Relaxed surfaces of Ta2Ga5Al (P21)

Miller indices refer to the conventional cell with roughly a = 9.1 Å, b = 5.3 Å, c = 5.1 Å, beta = 93.5°. A slab's termination, or an adsorbate's site, needn't be the most stable one. Unless it was free, the lattice is the bulk crystal's, which may come from another functional.

A (100) slab with O added as an adsorbate (Al2Ga10OTa4), relaxed in RPBE with the first 8 atoms held:
17
Lattice="5.1744 0 0 0 5.4555 0 0 0 21.8702" pbc="T T F"
Ga 2.164 2.71 5.835
Ga 4.717 4.157 6.143
Ga 4.72 1.297 6.175
Ta 2.087 5.445 6.367
Al 3.272 1.362 8.512
Ta 0.71 2.729 8.452
Ga 3.269 4.064 8.508
Ga 0.622 0.004 8.576
Ga 1.849 1.363 10.81
Ga 4.469 2.752 10.818
Al 1.836 4.1 10.827
Ta 4.432 0.017 10.949
Ga 0.436 1.449 13.199
Ga 0.423 4.074 13.192
Ga 2.731 0.036 13.345
Ta 3.097 2.764 13.45
O 3.067 2.789 15.2

A (100) slab with O added as an adsorbate (Al2Ga10OTa4), relaxed in RPBE with the first 8 atoms held:
17
Lattice="5.1744 0 0 0 5.4555 0 0 0 21.8702" pbc="T T F"
Ga 2.164 2.71 5.835
Ga 4.717 4.157 6.143
Ga 4.72 1.297 6.175
Ta 2.087 5.445 6.367
Al 3.272 1.362 8.512
Ta 0.71 2.729 8.452
Ga 3.269 4.064 8.508
Ga 0.622 0.004 8.576
Ga 1.898 1.363 10.774
Ga 4.525 2.761 10.829
Ta 4.433 0.024 10.935
Al 1.87 4.115 10.872
Ga 0.662 1.128 13.07
Ta 3.187 2.437 13.258
Ga 0.544 3.826 13.3
Ga 3.137 5.112 13.612
O 3.394 1.352 14.743

A (100) slab with O added as an adsorbate (Al2Ga10OTa4), relaxed in RPBE with the first 8 atoms held:
17
Lattice="5.1744 0 0 0 5.4555 0 0 0 21.8702" pbc="T T F"
Ga 2.164 2.71 5.835
Ga 4.717 4.157 6.143
Ga 4.72 1.297 6.175
Ta 2.087 5.445 6.367
Al 3.272 1.362 8.512
Ta 0.71 2.729 8.452
Ga 3.269 4.064 8.508
Ga 0.622 0.004 8.576
Ga 1.852 1.352 10.843
Ga 4.527 2.742 10.77
Al 1.876 4.098 10.825
Ta 4.438 5.454 10.939
Ta 3.038 2.624 13.048
Ga 0.466 3.951 13.152
Ga 0.271 1.297 13.306
Ga 3.11 5.181 13.55
O 2.143 1.312 14.244
